Relaxed structures: I4/mcm Ta5Si3(110) on P21/m In6S7(001)

2 cells of Ta5Si3(110) on 2 of In6S7(001), with [1-11] along [010]; the film is strained by +4.3% and −4.7% in the plane and +0.3% along its normal. The learned potential PET-MAD placed the film on the substrate, for up to three pairs of terminations. DFT then relaxed up to 6 Å on each side of the interface, with the rest of the substrate held and the rest of the film rigid, and the same atoms of each slab alone.

The interface (48 In, 56 S, 24 Si and 40 Ta atoms), relaxed in r2SCAN+rVV10:
168
Lattice="-7.7715 0 0 -3.8858 -9.1297 0 0 0 60.48" pbc="T T F"
S -8.749 -7.086 6.676
S -4.863 -7.086 6.676
In -10.692 -8.528 7.704
In -6.806 -8.528 7.704
S -4.864 -1.125 7.902
S -0.978 -1.125 7.902
In -8.746 -5.742 8.807
In -4.861 -5.742 8.807
In -8.747 -3.058 9.517
In -4.861 -3.058 9.517
S -10.689 -7.07 9.825
S -6.803 -7.07 9.825
S -6.805 -2.307 10.992
S -2.919 -2.307 10.992
In -8.732 -8.938 11.364
In -4.846 -8.938 11.364
S -8.743 -5.166 12.371
S -4.857 -5.166 12.371
In -6.8 -3.714 13.211
In -2.914 -3.714 13.211
S -10.686 -8.105 13.441
S -6.8 -8.105 13.441
In -8.743 -6.649 14.437
In -4.857 -6.649 14.437
S -4.857 -2.123 14.42
S -0.971 -2.123 14.42
S -6.8 -4.981 15.515
S -2.914 -4.981 15.515
In -6.8 -0.454 15.498
In -2.914 -0.454 15.498
S -8.743 -8.128 16.494
S -4.857 -8.128 16.494
In -8.743 -3.39 16.725
In -4.857 -3.39 16.725
S -6.8 -1.938 17.564
S -2.914 -1.938 17.564
In -10.686 -7.599 18.76
In -6.8 -7.599 18.76
S -8.743 -4.956 18.793
S -4.857 -4.956 18.793
In -6.8 -4.116 20.208
In -2.914 -4.116 20.208
S -4.857 -0.156 20.431
S -0.971 -0.156 20.431
In -6.8 -1.598 21.338
In -2.914 -1.598 21.338
S -6.8 -6.145 21.86
S -2.914 -6.145 21.86
In -8.743 -7.828 22.604
In -4.857 -7.828 22.604
S -8.743 -3.303 23.292
S -4.857 -3.303 23.292
S -6.8 -0.248 23.486
S -2.914 -0.248 23.486
In -6.8 -4.854 24.173
In -2.914 -4.854 24.173
S -8.743 -6.536 24.917
S -4.857 -6.536 24.917
In -4.857 -1.954 25.439
In -0.971 -1.954 25.439
S -6.8 -3.396 26.346
S -2.914 -3.396 26.346
In -8.743 -8.565 26.569
In -4.857 -8.565 26.569
S -10.686 -7.726 27.984
S -6.8 -7.726 27.984
In -8.743 -5.082 28.017
In -4.857 -5.082 28.017
S -4.857 -1.614 29.213
S -0.971 -1.614 29.213
In -6.8 -0.162 30.053
In -2.914 -0.162 30.053
S -6.8 -4.553 30.283
S -2.914 -4.553 30.283
S -8.743 -7.7 31.262
S -4.857 -7.7 31.262
In -8.743 -3.097 31.279
In -4.857 -3.097 31.279
In -6.8 -6.032 32.341
In -2.914 -6.032 32.341
S -6.8 -1.429 32.357
S -2.914 -1.429 32.357
S -8.743 -4.576 33.336
S -4.857 -4.576 33.336
In -8.743 -8.967 33.567
In -4.857 -8.967 33.567
S -10.686 -7.516 34.406
S -6.8 -7.516 34.406
In -6.758 -3.682 35.423
In -2.962 -3.693 35.401
S -4.875 -1.275 35.679
S -0.899 -1.294 35.758
S -4.885 -5.281 37.034
S -8.751 -5.482 37.117
In -2.89 -0.478 37.07
In -6.7 -6.91 37.389
In -6.778 -0.611 37.447
In -3.055 -6.926 37.478
In -8.454 -3.916 39.152
S -3.538 -1.705 39.181
In -6.024 -2.35 39.547
S -0.877 -0.395 40.029
S -6.55 -6.78 40.073
S -3.33 -5.417 40.108
Ta -2.66 -3.128 41.183
Ta -3.149 -0.084 41.174
Ta -4.416 -7.468 41.281
Ta -5.403 -4.657 41.325
Si -9.621 -8.383 41.915
Si -7.964 -3.906 42.044
Ta -8.188 -1.207 42.323
Ta -7.359 -6.543 42.435
Ta -10.168 -5.733 42.438
Ta -5.369 -1.902 42.431
Si -5.793 -8.41 43.298
Si -3.921 -3.833 43.323
Si -2.895 -1.553 43.26
Si -4.875 -6.109 43.378
Ta -8.282 -8.819 44.279
Ta -11.11 -8.006 44.26
Ta -6.402 -4.233 44.284
Ta -1.45 -3.404 44.337
Si -8.745 -6.112 44.577
Si -6.825 -1.553 44.552
Ta -6.309 -6.937 45.397
Ta -3.417 -5.3 45.397
Ta -4.362 -2.368 45.395
Ta -1.494 -0.728 45.376
Si -4.176 -7.598 46.856
Ta -9.273 -7.242 46.855
Ta -8.232 -4.981 46.855
Si -5.558 -4.632 46.855
Si -2.234 -3.033 46.856
Ta -7.33 -2.677 46.855
Ta -6.289 -0.416 46.855
Si -3.615 -0.067 46.855
Ta -6.332 -6.938 48.295
Ta -3.402 -5.289 48.297
Ta -4.389 -2.373 48.295
Ta -1.459 -0.724 48.297
Si -8.753 -6.113 49.179
Si -6.81 -1.548 49.179
Ta -8.31 -8.838 49.366
Ta -11.134 -7.953 49.365
Ta -6.367 -4.274 49.366
Ta -9.191 -3.388 49.365
Si -5.838 -8.397 50.424
Si -4.867 -6.115 50.4
Si -3.895 -3.832 50.424
Si -2.925 -1.55 50.4
Ta -7.35 -6.528 51.306
Ta -10.156 -5.701 51.305
Ta -5.407 -1.964 51.306
Ta -8.213 -1.137 51.305
Si -9.727 -8.4 51.531
Si -7.784 -3.836 51.531
Ta -4.376 -7.592 52.543
Ta -5.36 -4.638 52.54
Ta -2.433 -3.027 52.543
Ta -3.417 -0.073 52.54
Ta -9.184 -7.27 53.749
Ta -8.325 -4.961 53.749
Ta -7.241 -2.705 53.749
Ta -6.382 -0.397 53.749
Si -6.557 -6.864 53.858
Si -3.18 -5.367 53.856
Si -4.614 -2.299 53.858
Si -1.237 -0.802 53.856

The strained slab of I4/mcm Ta5Si3(110) alone (24 Si and 40 Ta atoms), relaxed in r2SCAN+rVV10:
64
Lattice="-7.7715 0 0 -3.8858 -9.1297 0 0 0 25.6" pbc="T T F"
Ta -4.535 -7.524 6.546
Ta -5.142 -4.631 6.546
Ta -2.592 -2.959 6.546
Ta -3.199 -0.066 6.546
Si -9.696 -8.36 7.057
Si -7.753 -3.795 7.057
Ta -7.254 -6.46 7.561
Ta -10.193 -5.695 7.561
Ta -5.312 -1.895 7.561
Ta -8.25 -1.13 7.561
Si -5.809 -8.36 8.573
Si -4.838 -6.077 8.593
Si -3.867 -3.795 8.573
Si -2.895 -1.512 8.593
Ta -8.31 -8.766 9.443
Ta -11.081 -7.952 9.443
Ta -6.367 -4.201 9.443
Ta -9.138 -3.388 9.443
Si -8.723 -6.077 9.71
Si -6.781 -1.512 9.71
Ta -6.295 -6.891 10.609
Ta -3.381 -5.264 10.61
Ta -4.352 -2.326 10.609
Ta -1.438 -0.699 10.61
Si -4.148 -7.562 12.04
Ta -9.244 -7.206 12.039
Ta -8.203 -4.945 12.039
Si -5.53 -4.596 12.039
Si -2.205 -2.997 12.04
Ta -7.301 -2.641 12.039
Ta -6.26 -0.381 12.039
Si -3.587 -0.032 12.039
Ta -6.303 -6.902 13.479
Ta -3.374 -5.253 13.481
Ta -4.36 -2.338 13.479
Ta -1.431 -0.688 13.481
Si -8.724 -6.078 14.363
Si -6.781 -1.513 14.363
Ta -11.106 -7.917 14.549
Ta -9.163 -3.352 14.549
Ta -8.282 -8.803 14.55
Ta -6.339 -4.238 14.55
Si -5.809 -8.361 15.608
Si -4.839 -6.08 15.583
Si -3.867 -3.797 15.608
Si -2.896 -1.515 15.583
Ta -7.321 -6.493 16.49
Ta -10.128 -5.666 16.489
Ta -5.378 -1.928 16.49
Ta -8.185 -1.101 16.489
Si -9.698 -8.365 16.715
Si -7.755 -3.8 16.715
Ta -4.348 -7.556 17.727
Ta -5.332 -4.602 17.724
Ta -2.405 -2.991 17.727
Ta -3.389 -0.037 17.724
Ta -9.156 -7.235 18.933
Ta -8.296 -4.926 18.933
Ta -7.213 -2.67 18.933
Ta -6.354 -0.361 18.933
Si -6.529 -6.828 19.042
Si -3.151 -5.331 19.04
Si -4.586 -2.263 19.042
Si -1.209 -0.766 19.04

The interface (48 In, 56 S, 24 Si and 40 Ta atoms), relaxed in r2SCAN+rVV10:
168
Lattice="-7.7715 0 0 -3.8858 -9.1297 0 0 0 61.44" pbc="T T F"
S -8.749 -7.086 6.885
S -4.863 -7.086 6.885
In -10.692 -8.528 7.914
In -6.806 -8.528 7.914
S -4.864 -1.125 8.111
S -0.978 -1.125 8.111
In -8.746 -5.742 9.017
In -4.861 -5.742 9.017
In -8.747 -3.058 9.727
In -4.861 -3.058 9.727
S -10.689 -7.07 10.034
S -6.803 -7.07 10.034
S -6.805 -2.307 11.202
S -2.919 -2.307 11.202
In -8.732 -8.938 11.574
In -4.846 -8.938 11.574
S -8.743 -5.166 12.581
S -4.857 -5.166 12.581
In -6.8 -3.714 13.421
In -2.914 -3.714 13.421
S -10.686 -8.105 13.651
S -6.8 -8.105 13.651
In -8.743 -6.649 14.647
In -4.857 -6.649 14.647
S -4.857 -2.123 14.63
S -0.971 -2.123 14.63
S -6.8 -4.981 15.725
S -2.914 -4.981 15.725
In -6.8 -0.454 15.708
In -2.914 -0.454 15.708
S -8.743 -8.128 16.704
S -4.857 -8.128 16.704
In -8.743 -3.39 16.934
In -4.857 -3.39 16.934
S -6.8 -1.938 17.774
S -2.914 -1.938 17.774
In -10.686 -7.599 18.97
In -6.8 -7.599 18.97
S -8.743 -4.956 19.003
S -4.857 -4.956 19.003
In -6.8 -4.116 20.418
In -2.914 -4.116 20.418
S -4.857 -0.156 20.641
S -0.971 -0.156 20.641
In -6.8 -1.598 21.548
In -2.914 -1.598 21.548
S -6.8 -6.145 22.07
S -2.914 -6.145 22.07
In -8.743 -7.828 22.814
In -4.857 -7.828 22.814
S -8.743 -3.303 23.502
S -4.857 -3.303 23.502
S -6.8 -0.248 23.695
S -2.914 -0.248 23.695
In -6.8 -4.854 24.383
In -2.914 -4.854 24.383
S -8.743 -6.536 25.127
S -4.857 -6.536 25.127
In -4.857 -1.954 25.649
In -0.971 -1.954 25.649
S -6.8 -3.396 26.556
S -2.914 -3.396 26.556
In -8.743 -8.565 26.779
In -4.857 -8.565 26.779
S -10.686 -7.726 28.194
S -6.8 -7.726 28.194
In -8.743 -5.082 28.227
In -4.857 -5.082 28.227
S -4.857 -1.614 29.423
S -0.971 -1.614 29.423
In -6.8 -0.162 30.262
In -2.914 -0.162 30.262
S -6.8 -4.553 30.493
S -2.914 -4.553 30.493
S -8.743 -7.7 31.472
S -4.857 -7.7 31.472
In -8.743 -3.097 31.489
In -4.857 -3.097 31.489
In -6.8 -6.032 32.55
In -2.914 -6.032 32.55
S -6.8 -1.429 32.567
S -2.914 -1.429 32.567
S -8.743 -4.576 33.546
S -4.857 -4.576 33.546
In -8.743 -8.967 33.776
In -4.857 -8.967 33.776
S -10.686 -7.516 34.616
S -6.8 -7.516 34.616
In -6.791 -3.665 35.61
In -2.948 -3.655 35.582
S -0.994 -1.35 35.81
S -4.918 -1.26 35.995
S -8.655 -5.428 37.213
In -6.95 -0.439 37.318
In -2.942 -6.854 37.423
S -4.946 -5.361 37.369
In -6.766 -7.254 37.613
In -2.884 -1.141 37.779
In -1.668 -3.816 39.187
S -7.467 -1.826 39.413
In -4.59 -3.976 39.646
S -9.426 -7.335 39.915
S -5.373 -6.482 40.634
S -3.308 -1.381 40.707
Ta -5.8 -2.067 41.445
Ta -2.779 -5.748 41.539
Ta -7.721 -6.708 41.588
Ta -0.808 -1.107 41.56
Si -10.195 -8.558 41.711
Si -8.163 -4.007 41.652
Ta -5.693 -4.664 42.417
Ta -2.827 -3.115 42.488
Ta -4.758 -7.691 42.686
Ta -3.823 -0.124 42.707
Si -4.956 -2.447 43.939
Ta -9.634 -7.344 44.012
Si -3.629 -5.377 43.97
Ta -8.719 -5.046 43.973
Ta -7.644 -2.796 43.957
Si -1.633 -0.829 44.042
Si -6.939 -6.99 44.062
Ta -6.723 -0.507 44.09
Ta -5.757 -4.772 45.397
Ta -2.83 -3.053 45.396
Ta -4.739 -7.654 45.486
Ta -3.83 -0.169 45.475
Si -8.18 -3.913 46.304
Si -10.104 -8.45 46.363
Ta -7.737 -6.609 46.548
Ta -2.777 -5.728 46.505
Ta -5.795 -2.092 46.485
Ta -0.839 -1.21 46.535
Si -6.23 -8.475 47.509
Si -5.259 -6.192 47.54
Si -4.288 -3.91 47.509
Si -3.316 -1.627 47.54
Ta -8.72 -8.917 48.533
Ta -3.745 -8.034 48.531
Ta -6.777 -4.353 48.533
Ta -1.802 -3.469 48.531
Si -9.145 -6.196 48.724
Si -7.202 -1.631 48.724
Ta -6.727 -7.016 49.599
Ta -3.792 -5.37 49.6
Ta -4.784 -2.451 49.599
Ta -1.849 -0.805 49.6
Si -4.58 -7.677 51.036
Si -5.944 -4.711 51.037
Si -2.638 -3.112 51.036
Si -4.001 -0.146 51.037
Ta -9.666 -7.32 51.05
Ta -8.627 -5.065 51.052
Ta -7.723 -2.755 51.05
Ta -6.684 -0.5 51.052
Ta -6.745 -7.01 52.458
Ta -3.772 -5.372 52.453
Ta -4.802 -2.445 52.458
Ta -1.829 -0.807 52.453
Ta -8.713 -8.912 53.499
Ta -3.745 -8.035 53.498
Si -9.147 -6.194 53.484
Ta -6.77 -4.347 53.499
Ta -1.802 -3.47 53.498
Si -7.204 -1.629 53.484
Si -5.255 -6.191 54.541
Si -3.312 -1.626 54.541
Si -6.23 -8.473 54.584
Si -4.287 -3.908 54.584

The strained slab of I4/mcm Ta5Si3(110) alone (24 Si and 40 Ta atoms), relaxed in r2SCAN+rVV10:
64
Lattice="-7.7715 0 0 -3.8858 -9.1297 0 0 0 26.88" pbc="T T F"
Si -10.128 -8.461 6.923
Si -8.185 -3.896 6.923
Ta -7.792 -6.675 6.998
Ta -2.749 -5.683 6.998
Ta -5.849 -2.111 6.998
Ta -0.806 -1.118 6.998
Ta -4.774 -7.603 7.949
Ta -2.831 -3.038 7.949
Ta -5.771 -4.757 7.953
Ta -3.828 -0.192 7.953
Ta -9.615 -7.327 9.359
Si -6.952 -7.01 9.38
Si -3.591 -5.345 9.381
Ta -8.699 -5.027 9.359
Ta -7.672 -2.762 9.359
Si -5.009 -2.445 9.38
Si -1.648 -0.78 9.381
Ta -6.757 -0.462 9.359
Ta -4.759 -7.611 10.793
Ta -5.784 -4.74 10.795
Ta -2.817 -3.046 10.793
Ta -3.841 -0.175 10.795
Si -10.129 -8.459 11.692
Si -8.187 -3.894 11.692
Ta -7.759 -6.62 11.888
Ta -2.785 -5.733 11.888
Ta -5.816 -2.055 11.888
Ta -0.842 -1.168 11.888
Si -6.243 -8.459 12.867
Si -5.271 -6.175 12.899
Si -4.3 -3.894 12.867
Si -3.328 -1.61 12.899
Ta -8.732 -8.901 13.891
Ta -3.757 -8.017 13.889
Ta -6.789 -4.336 13.891
Ta -1.814 -3.452 13.889
Si -9.157 -6.179 14.082
Si -7.214 -1.614 14.082
Ta -6.739 -6.999 14.957
Ta -3.804 -5.353 14.958
Ta -4.797 -2.434 14.957
Ta -1.861 -0.788 14.958
Si -4.593 -7.66 16.395
Ta -9.679 -7.303 16.409
Ta -8.639 -5.048 16.41
Si -5.956 -4.695 16.395
Si -2.65 -3.096 16.395
Ta -7.736 -2.738 16.409
Ta -6.697 -0.483 16.41
Si -4.013 -0.13 16.395
Ta -6.757 -6.993 17.817
Ta -3.784 -5.356 17.811
Ta -4.814 -2.428 17.817
Ta -1.841 -0.791 17.811
Si -9.159 -6.177 18.843
Si -7.216 -1.612 18.843
Ta -8.726 -8.896 18.858
Ta -3.757 -8.018 18.857
Ta -6.783 -4.331 18.858
Ta -1.814 -3.453 18.857
Si -6.242 -8.456 19.943
Si -5.267 -6.174 19.9
Si -4.299 -3.891 19.943
Si -3.324 -1.609 19.9
